Relaxed structures: Fm-3m ThP(100) on Fm-3m Rh(100)

2 cells of ThP(100) on 5 of Rh(100), with [010] along [01-3]; the film is strained by +2.5% and +2.5% in the plane and −0.5% along its normal. The learned potential PET-MAD placed the film on the substrate, for up to three pairs of terminations. DFT then relaxed up to 6 Å on each side of the interface, with the rest of the substrate held and the rest of the film rigid, and the same atoms of each slab alone.

The interface (8 P, 35 Rh and 8 Th atoms), relaxed in r2SCAN+rVV10:
51
Lattice="2.6831 5.3662 0 -5.3662 2.6831 0 0 0 35.84" pbc="T T F"
Rh -5.361 2.68 6.826
Rh -2.678 2.68 6.826
Rh 0.005 2.68 6.826
Rh -2.678 5.363 6.826
Rh 0.005 5.363 6.826
Rh -1.34 1.339 8.634
Rh -4.023 4.022 8.634
Rh -1.34 4.022 8.634
Rh 1.343 4.022 8.634
Rh -1.34 6.706 8.634
Rh -5.366 2.683 10.527
Rh -2.683 2.683 10.527
Rh 0.001 2.683 10.527
Rh -2.683 5.366 10.527
Rh 0.001 5.366 10.527
Rh -1.342 1.342 12.422
Rh -4.025 4.025 12.422
Rh -1.342 4.025 12.422
Rh 1.342 4.025 12.422
Rh -1.342 6.708 12.422
Rh 0 0.004 14.311
Rh -2.688 2.683 14.311
Rh 0.004 2.683 14.311
Rh -2.683 5.362 14.311
Rh 0 5.366 14.339
Rh -1.289 1.356 16.18
Rh -1.395 4.01 16.18
Rh 1.355 3.971 16.18
Rh -1.357 6.761 16.18
Rh -4.025 4.024 16.261
Rh 0 5.366 17.849
Rh -2.668 2.661 18.181
Rh -0.017 2.705 18.182
Rh -2.662 5.382 18.182
Rh 2.66 5.35 18.182
P -1.345 2.681 20.243
P -2.686 6.706 20.243
Th -4.028 4.023 20.312
Th -0.004 5.364 20.324
Th -1.346 2.681 23.162
P -4.029 4.023 23.213
P -0.005 5.364 23.202
Th -2.688 6.706 23.162
P -1.347 2.68 26.096
Th -4.028 4.022 26.088
Th -0.003 5.364 26.088
P -2.688 6.705 26.096
Th -1.339 2.675 28.841
Th -2.681 6.7 28.841
P -4.02 4.018 29.059
P 0.005 5.359 29.059

The strained slab of Fm-3m ThP(100) alone (8 P and 8 Th atoms), relaxed in r2SCAN+rVV10:
16
Lattice="2.6831 5.3662 0 -5.3662 2.6831 0 0 0 22.4" pbc="T T F"
P -1.347 2.677 6.784
P -2.689 6.702 6.784
Th -4.032 4.019 6.994
Th -0.006 5.36 6.994
Th -1.351 2.679 9.776
P -4.035 4.02 9.751
P -0.01 5.362 9.751
Th -2.693 6.703 9.776
Th -4.036 4.022 12.644
Th -0.011 5.363 12.644
P -1.354 2.679 12.652
P -2.696 6.704 12.652
Th -1.347 2.675 15.397
Th -2.689 6.699 15.397
P -4.027 4.017 15.615
P -0.003 5.358 15.615
